Relaxed surfaces of Ti4GaC2 (Cmcm)

Miller indices refer to the conventional cell with roughly a = 3.2 Å, b = 10.5 Å, c = 11.1 Å. A slab's termination, or an adsorbate's site, needn't be the most stable one. Unless it was free, the lattice is the bulk crystal's, which may come from another functional.

A (132) slab (20 C, 10 Ga and 40 Ti atoms), relaxed in r2SCAN:
70
Lattice="7.0584 0 0 -2.8375 11.9635 0 0 0 25.1736" pbc="T T F"
Ti 1.839 8.321 7.453
Ga 3.732 0.518 7.823
Ti 1.198 0.747 7.851
C -0.058 8.743 7.937
C 0.761 2.632 8.205
Ti -0.082 4.464 8.328
Ti 5.742 2.048 8.383
C 4.977 3.982 8.381
Ti 2.86 3.293 8.53
Ga 2.013 6.004 8.455
Ti -2.113 9.166 8.525
C 2.781 9.649 8.628
Ti 4.501 5.947 8.91
Ti 0.779 10.102 9.215
Ti -0.031 7.416 9.512
Ti 3.194 11.521 9.608
C 4.946 7.753 9.973
Ga -1.32 11.441 10.044
Ti 3.649 1.067 10.438
C 5.686 1.632 10.394
Ti 2.812 8.266 10.432
Ti 0.704 2.343 10.488
C 2.822 3.031 10.548
Ti 4.894 3.589 10.534
Ga -0.113 5.164 10.82
Ti 2.448 5.118 10.937
C 0.742 8.812 10.897
Ti -1.274 9.132 11.38
Ti 4.858 6.505 11.703
Ti 1.149 10.603 12.029
C 2.829 6.876 12.113
Ga 3.705 10.565 12.055
C 3.575 0.716 12.514
Ti 1.554 0.141 12.598
Ti 5.675 1.404 12.587
Ti 2.738 2.666 12.576
Ti 0.727 7.386 12.587
C 0.717 2.092 12.659
Ti 0.305 4.168 13.145
Ga 4.807 4.206 13.118
C -1.375 7.896 13.06
Ti 3.654 8.266 13.471
Ti 2.728 5.639 13.794
Ti -0.994 9.653 14.236
C 0.712 5.959 14.276
Ga 1.567 9.608 14.353
Ti 3.619 11.182 14.639
C -1.368 11.741 14.626
Ti 3.587 0.464 14.686
Ti 0.642 1.741 14.736
Ti -1.358 6.505 14.742
C 5.664 1.175 14.78
Ga 2.774 3.33 15.129
C 3.567 7.018 15.201
Ti 5.319 3.25 15.565
Ti 1.485 7.355 15.661
Ti 0.675 4.669 15.959
Ti 4.012 8.824 16.263
C 5.731 5.122 16.546
Ti 3.567 5.605 16.649
Ti -1.406 11.478 16.644
Ga -0.559 8.767 16.718
Ti 5.608 0.76 16.791
Ti 1.536 10.307 16.846
C 3.536 10.789 16.792
C 3.53 0.176 16.969
C 1.512 6.029 17.236
Ti 3.093 2.061 17.322
Ga 0.559 2.29 17.351
Ti -0.385 6.451 17.72

A (023) slab (16 C, 8 Ga and 32 Ti atoms), relaxed in r2SCAN with the first 23 atoms held:
56
Lattice="3.1513 0 0 1.5757 19.1964 0 0 0 26.4771" pbc="T T F"
Ti 1.576 9.998 11.243
C 3.151 11.35 11.584
C 3.151 1.92 11.702
Ga 3.151 7.959 11.773
Ti 1.576 12.882 11.86
Ga 3.151 17.804 11.946
C 1.576 4.648 12.017
C 3.151 14.414 12.135
Ti 1.576 15.765 12.476
Ti 1.576 2.703 12.855
Ti 3.151 0.277 13.114
Ti 3.151 5.431 13.363
Ti 3.151 10.584 13.611
Ti 1.576 8.159 13.871
Ti 3.151 14.292 14.249
C 1.576 15.644 14.59
C 1.576 6.214 14.708
Ga 1.576 12.253 14.779
Ti 3.151 17.176 14.866
Ga 3.151 2.902 14.952
C 3.151 8.941 15.024
C 1.576 18.708 15.141
Ti 1.576 0.863 15.483
Ti 3.151 1.947 7.726
Ti 1.576 15.99 7.729
Ti 3.151 18.762 7.823
Ti 3.151 5.841 8.241
C 1.576 7.096 8.54
Ga 1.576 3.734 8.727
C 3.151 16.818 8.689
Ga 1.576 13.496 8.809
C 3.151 0.364 8.974
Ti 3.151 8.553 9.061
C 1.576 10.036 9.154
Ti 3.151 11.427 9.406
Ti 1.576 17.666 9.875
Ti 3.151 15.161 10.141
Ti 1.576 1.144 10.358
Ti 1.576 6.261 10.595
Ti 3.151 3.856 10.847
Ti 3.151 7.003 15.883
Ti 1.576 4.602 16.123
Ti 1.576 9.695 16.354
Ti 1.576 14.853 16.669
Ti 3.151 12.417 16.833
Ti 1.576 18.643 17.316
C 1.576 0.839 17.575
Ti 3.151 2.319 17.669
C 3.151 10.535 17.734
Ga 3.151 16.607 17.777
C 1.576 13.104 17.882
Ga 1.576 7.166 18.011
C 1.576 3.782 18.181
Ti 3.151 5.037 18.476
Ti 1.576 11.359 18.866
Ti 3.151 8.978 19.001

A (045) slab (28 C, 14 Ga and 56 Ti atoms), relaxed in r2SCAN with the first 40 atoms held:
98
Lattice="3.1513 0 0 1.5757 34.2312 0 0 0 27.512" pbc="T T F"
C 3.151 1.134 11.431
Ti 1.576 9.222 11.683
Ti 3.151 19.594 11.708
Ti 1.576 29.967 11.732
C 1.576 3.824 11.985
Ga 3.151 7.144 12.032
C 3.151 10.538 12.142
Ti 3.151 24.706 12.408
Ti 1.576 22.267 12.453
Ti 1.576 1.813 12.648
Ti 1.576 12.04 12.551
Ti 1.576 33.605 12.694
C 3.151 13.542 12.96
Ga 3.151 16.936 13.069
C 1.576 20.256 13.117
Ti 3.151 4.485 13.394
Ti 1.576 14.858 13.418
Ti 3.151 28.344 13.369
C 3.151 22.946 13.671
Ga 1.576 26.266 13.718
C 1.576 29.66 13.828
Ti 1.576 7.158 14.139
Ti 3.151 9.597 14.094
Ti 3.151 31.162 14.237
Ti 3.151 20.935 14.334
Ti 1.576 18.496 14.38
C 1.576 32.664 14.646
Ga 3.151 1.827 14.755
C 1.576 5.147 14.803
Ti 3.151 13.235 15.055
Ti 1.576 23.608 15.08
Ti 3.151 33.98 15.104
C 3.151 7.837 15.357
Ga 1.576 11.157 15.404
C 1.576 14.551 15.514
Ti 3.151 26.281 15.825
Ti 1.576 28.72 15.78
Ti 3.151 16.053 15.923
Ti 3.151 5.826 16.02
Ti 1.576 3.387 16.066
Ti 3.151 33.226 7.447
Ti 3.151 1.377 7.481
Ti 3.151 5.308 8.339
C 3.151 31.368 8.269
Ga 1.576 3.129 8.597
C 1.576 33.953 8.628
C 1.576 6.536 8.739
Ti 3.151 18.175 9.07
Ti 1.576 20.569 9.158
Ti 3.151 29.599 9.329
Ti 3.151 7.953 9.376
Ti 1.576 31.991 9.389
C 1.576 9.42 9.599
Ga 1.576 12.856 9.698
C 3.151 16.349 9.896
Ti 3.151 10.787 9.978
Ti 1.576 24.464 10.03
Ti 1.576 0.466 10.054
C 1.576 18.898 10.272
Ga 3.151 22.301 10.303
C 3.151 25.712 10.41
Ti 3.151 3.134 10.741
Ti 1.576 5.549 10.719
Ti 3.151 14.504 10.958
Ti 1.576 16.941 11.003
Ti 1.576 27.134 11.005
C 3.151 28.63 11.254
Ga 3.151 32.025 11.482
C 1.576 17.538 16.383
Ga 1.576 20.96 16.424
C 3.151 24.278 16.507
Ti 1.576 8.489 16.762
Ti 3.151 18.861 16.767
Ti 1.576 32.391 16.807
C 1.576 26.988 17.055
C 3.151 33.75 17.182
Ga 3.151 30.262 17.252
Ti 3.151 0.989 17.405
Ti 1.576 13.632 17.437
Ti 3.151 11.114 17.481
Ti 3.151 22.55 17.732
Ti 1.576 24.981 17.757
C 1.576 2.396 18.046
Ga 1.576 5.766 18.149
C 3.151 9.146 18.21
Ti 3.151 27.581 18.184
Ti 3.151 3.623 18.445
Ti 1.576 17.315 18.523
C 1.576 11.853 18.737
Ga 3.151 15.186 18.911
C 3.151 18.69 18.862
Ti 1.576 20.166 19.077
Ti 3.151 7.457 19.309
Ti 1.576 9.84 19.426
C 3.151 21.588 19.714
Ti 3.151 12.6 19.762
Ga 3.151 25.033 19.945
Ti 1.576 22.817 20.143

A (013) slab (24 C, 12 Ga and 48 Ti atoms), relaxed in r2SCAN with the first 34 atoms held:
84
Lattice="3.1513 0 0 0 33.322 0 0 0 26.4969" pbc="T T F"
C 1.576 28.135 11.213
Ti 0 10.26 11.313
Ti 0 26.742 11.25
Ga 0 6.072 11.546
Ti 0 22.999 11.639
C 1.576 16.853 11.712
C 0 14.141 12.146
Ti 1.576 7.995 12.219
Ga 1.576 24.922 12.312
Ti 1.576 20.734 12.546
C 0 2.859 12.646
Ti 1.576 4.252 12.608
Ti 1.576 1.31 12.795
Ti 0 17.971 12.795
C 0 33.082 12.945
Ti 1.576 15.207 13.045
Ti 1.576 31.689 12.982
Ga 1.576 11.019 13.278
C 0 21.8 13.444
Ti 1.576 27.947 13.371
C 1.576 19.088 13.878
Ti 0 12.942 13.951
Ga 0 29.869 14.044
Ti 0 9.2 14.34
Ti 0 25.682 14.278
C 1.576 7.806 14.378
Ti 0 6.257 14.527
Ti 1.576 22.918 14.527
Ti 0 3.314 14.714
C 1.576 4.708 14.677
Ti 0 20.154 14.777
Ga 0 15.967 15.01
Ti 0 32.894 15.103
C 1.576 26.747 15.176
Ti 0 6.003 7.445
Ti 0 22.697 7.424
C 1.576 21.401 7.464
C 1.576 18.347 7.699
Ti 0 17.03 7.761
Ti 0 19.838 7.839
C 1.576 6.998 8.26
Ti 0 13.096 8.348
C 0 4.505 8.682
Ga 1.576 15.115 8.77
Ti 1.576 10.83 9.056
C 0 26.342 9.165
Ti 1.576 27.658 9.162
C 0 23.246 9.443
Ti 1.576 24.759 9.442
Ti 0 8.046 9.475
Ti 1.576 5.295 9.605
Ti 1.576 21.855 9.556
Ga 1.576 1.104 9.809
Ti 1.576 18.043 9.917
C 0 11.891 9.969
C 1.576 9.189 10.393
Ti 0 3.051 10.48
Ga 0 19.996 10.584
Ti 0 15.779 10.8
Ti 0 32.577 10.829
C 1.576 31.171 10.954
Ti 1.576 13.018 11.078
Ti 0 29.67 11.178
Ti 1.576 17.97 15.545
C 0 24.036 15.579
Ti 1.576 30.553 16.011
Ga 1.576 1.593 16.088
Ti 1.576 11.185 16.051
Ti 1.576 14.031 16.076
C 0 12.735 16.153
Ti 0 27.862 16.224
C 0 9.714 16.364
Ti 1.576 8.301 16.492
Ti 1.576 25.111 16.528
Ti 1.576 4.516 16.697
Ga 1.576 20.764 16.842
C 0 31.675 16.945
Ti 0 22.861 17.246
C 1.576 28.94 17.374
Ga 0 6.413 17.485
Ti 1.576 32.711 17.675
Ti 0 29.987 18.268
Ga 0 25.549 18.628
Ti 1.576 27.64 18.946

A (112) slab (16 C, 8 Ga and 32 Ti atoms), relaxed in r2SCAN:
56
Lattice="5.4735 0 0 1.8144 12.5559 0 0 0 25.1997" pbc="T T F"
Ti 0.95 1.487 7.516
Ga 6.526 12.132 7.502
C 6.25 8.139 7.632
C 5.385 2.969 8.196
Ti 1.815 9.618 8.338
Ti 4.181 11.625 8.501
Ti 1.706 6.831 8.745
Ti 4.652 8.219 8.828
Ti 3.719 1.929 8.892
Ti 4.988 4.838 8.87
C 1.861 0.916 9.277
Ga 2.53 4.476 9.411
C 2.73 8.257 9.8
Ti 0.821 2.586 10.04
C 5.488 6.695 9.979
Ti 1.948 12.443 10.023
Ga 5.696 10.446 10.227
C 4.54 1.602 10.731
Ti 3.22 10.073 10.89
Ti 6.58 8.112 11.16
Ti 2.733 0.489 11.334
Ti 3.682 6.733 11.266
Ti 0.823 5.33 11.414
Ti 3.971 3.569 11.464
C 2.743 11.938 11.916
Ti 5.356 1.106 12.546
Ga 1.687 3.026 12.477
C 4.546 5.267 12.636
C 1.865 6.788 12.564
Ga 4.724 9.029 12.723
Ti 6.529 10.949 12.654
C 3.668 0.117 13.284
Ti 2.44 8.485 13.736
Ti 5.588 6.725 13.786
Ti 2.729 5.321 13.933
Ti 3.679 11.566 13.866
Ti 5.304 3.943 14.04
Ti 3.191 1.982 14.31
C 1.871 10.453 14.469
Ga 0.715 1.609 14.973
C 0.923 5.36 15.221
Ti 5.59 9.469 15.16
Ti 6.277 12.168 15.176
C 3.681 3.798 15.399
Ga 3.881 7.578 15.789
C 4.55 11.139 15.922
Ti 1.423 7.217 16.33
Ti 2.692 10.126 16.308
Ti 1.759 3.836 16.371
Ti 4.705 5.224 16.455
Ti 2.23 0.43 16.699
Ti 4.596 2.437 16.862
C 6.5 9.086 17.004
C 5.634 3.916 17.567
Ti 5.461 10.568 17.684
Ga 7.173 12.479 17.698

A (021) slab (12 C, 6 Ga and 24 Ti atoms), relaxed in r2SCAN with the first 17 atoms held:
42
Lattice="3.1513 0 0 1.5757 12.1941 0 0 0 28.6264" pbc="T T F"
Ti 1.576 4.458 11.811
Ga 1.576 0.266 12.083
Ti 3.151 9.477 12.219
Ga 3.151 6.493 12.355
Ti 3.151 2.302 12.627
C 1.576 3.31 13.59
C 1.576 9.495 13.775
Ti 1.576 11.6 14.006
Ti 1.576 7.369 14.194
Ti 3.151 4.506 14.585
Ti 1.576 1.644 14.976
Ti 3.151 9.607 15.165
C 3.151 11.712 15.395
C 1.576 5.703 15.58
Ti 3.151 6.711 16.544
Ga 3.151 2.52 16.816
Ti 1.576 11.73 16.952
Ga 1.576 10.207 7.217
Ga 1.576 4.267 7.578
Ti 1.576 7.163 7.786
Ti 1.576 0.141 7.905
C 3.151 1.057 8.813
C 3.151 7.24 9.066
Ti 3.151 9.367 9.231
Ti 3.151 5.099 9.447
Ti 1.576 2.25 9.864
Ti 1.576 11.593 10.234
Ti 1.576 7.405 10.498
C 1.576 9.499 10.653
C 3.151 3.436 10.828
Ga 1.576 8.745 17.081
Ti 1.576 4.564 17.389
C 3.151 5.578 18.374
C 3.151 11.757 18.596
Ti 1.576 1.672 18.717
Ti 3.151 9.659 18.927
Ti 1.576 6.85 19.205
Ti 3.151 3.833 19.707
Ti 1.576 11.9 19.945
C 3.151 1.783 19.977
C 3.151 7.92 20.35
Ti 1.576 8.955 21.087

A (012) slab (20 C, 10 Ga and 40 Ti atoms), relaxed in r2SCAN with the first 26 atoms held:
70
Lattice="3.1513 0 0 0 23.682 0 0 0 27.7006" pbc="T T F"
Ga 1.576 23.457 12.093
Ti 0 11.866 12.224
Ti 0 15.625 12.386
Ti 1.576 3.952 12.474
Ti 0 6.722 12.632
C 1.576 17.009 12.553
Ti 0 18.563 12.632
C 1.576 20.118 12.711
Ti 1.576 9.493 12.789
Ti 0 21.502 12.877
Ti 0 1.579 13.04
Ga 1.576 13.67 13.171
C 0 10.416 13.834
C 1.576 7.67 13.867
Ga 0 4.416 14.53
Ti 1.576 16.507 14.661
Ti 1.576 20.266 14.823
Ti 0 8.593 14.911
C 0 21.65 14.99
C 0 1.077 15.148
Ti 1.576 11.363 15.069
Ti 1.576 23.204 15.069
Ti 0 14.134 15.226
Ti 1.576 2.461 15.314
Ti 1.576 6.22 15.477
Ga 0 18.31 15.608
Ti 0 2.508 7.498
Ti 0 6.502 7.503
C 1.576 7.81 7.633
Ti 1.576 0.155 7.923
C 1.576 10.866 7.854
Ti 0 9.265 7.997
Ti 0 12.143 8.011
Ga 1.576 4.447 8.224
C 0 1.114 8.943
C 1.576 22.229 9.12
Ga 0 18.774 9.669
Ti 1.576 7.206 9.779
Ti 1.576 10.999 9.995
C 0 12.379 10.087
Ti 0 23.041 10.073
Ti 1.576 2.114 10.207
Ti 0 4.841 10.327
Ti 1.576 13.902 10.326
C 0 15.401 10.302
Ti 1.576 16.814 10.388
Ti 1.576 20.645 10.55
Ga 0 9.017 10.749
C 0 3.028 11.43
C 1.576 5.769 11.38
C 0 12.325 16.28
C 1.576 15.051 16.259
Ga 1.576 9.03 17.021
Ti 0 21.149 17.069
Ti 0 1.277 17.317
Ti 0 4.17 17.297
C 1.576 2.69 17.393
Ti 1.576 13.263 17.38
Ti 0 16.011 17.467
C 1.576 5.69 17.62
Ti 1.576 18.697 17.647
Ti 0 6.975 17.75
Ti 0 10.965 17.769
Ga 1.576 22.979 18.17
C 0 19.671 18.732
C 1.576 16.909 18.76
Ga 0 13.399 19.513
Ti 1.576 20.635 19.551
Ti 0 17.819 19.799
Ti 1.576 15.411 20.143

A (012) slab (20 C, 10 Ga and 40 Ti atoms), relaxed in r2SCAN with the first 28 atoms held:
70
Lattice="3.1513 0 0 0 23.682 0 0 0 27.2663" pbc="T T F"
C 0 19.697 11.528
C 1.576 16.951 11.561
Ga 0 13.698 12.224
Ti 1.576 2.107 12.355
Ti 1.576 5.866 12.517
Ti 0 17.874 12.605
C 0 7.249 12.684
Ti 1.576 8.804 12.763
C 0 10.358 12.842
Ti 1.576 20.645 12.763
Ti 0 23.415 12.92
Ti 1.576 11.742 13.009
Ti 1.576 15.501 13.171
Ga 0 3.91 13.302
C 1.576 0.656 13.965
C 0 21.592 13.998
Ga 1.576 18.339 14.661
Ti 0 6.747 14.792
Ti 0 10.506 14.954
Ti 1.576 22.515 15.042
C 1.576 11.89 15.121
Ti 0 1.604 15.2
Ti 0 13.445 15.2
C 1.576 14.999 15.279
Ti 1.576 4.374 15.357
Ti 0 16.383 15.446
Ti 0 20.142 15.608
Ga 1.576 8.551 15.739
Ga 0 4.449 7.38
Ti 1.576 16.468 7.632
Ti 1.576 20.419 7.638
C 0 21.707 7.778
C 0 1.023 8.019
Ti 0 14.113 8.024
Ti 1.576 2.439 8.087
Ti 1.576 23.214 8.107
Ti 1.576 11.394 8.211
Ga 0 18.382 8.374
Ti 1.576 6.192 8.461
C 0 12.28 9.119
C 1.576 15.048 9.065
Ga 1.576 8.986 9.439
Ti 0 21.122 9.92
Ti 0 1.252 10.106
C 1.576 2.622 10.222
Ti 1.576 13.269 10.191
Ti 0 15.999 10.335
Ti 0 4.159 10.354
C 1.576 5.719 10.436
Ti 1.576 18.763 10.467
Ti 0 7.141 10.581
Ti 0 10.788 10.743
Ga 1.576 22.951 10.877
C 0 5.299 16.423
C 1.576 2.568 16.45
Ga 0 22.921 17.135
Ti 1.576 11.382 17.243
Ti 1.576 15.192 17.441
Ti 1.576 18.088 17.433
Ti 0 3.487 17.511
Ti 1.576 6.299 17.498
C 0 16.602 17.527
Ti 0 9.037 17.773
C 0 19.598 17.755
Ti 1.576 1.153 17.892
Ti 1.576 20.886 17.88
Ga 0 13.219 18.175
C 1.576 9.686 18.796
C 0 7.155 18.853
Ti 1.576 8.023 19.804
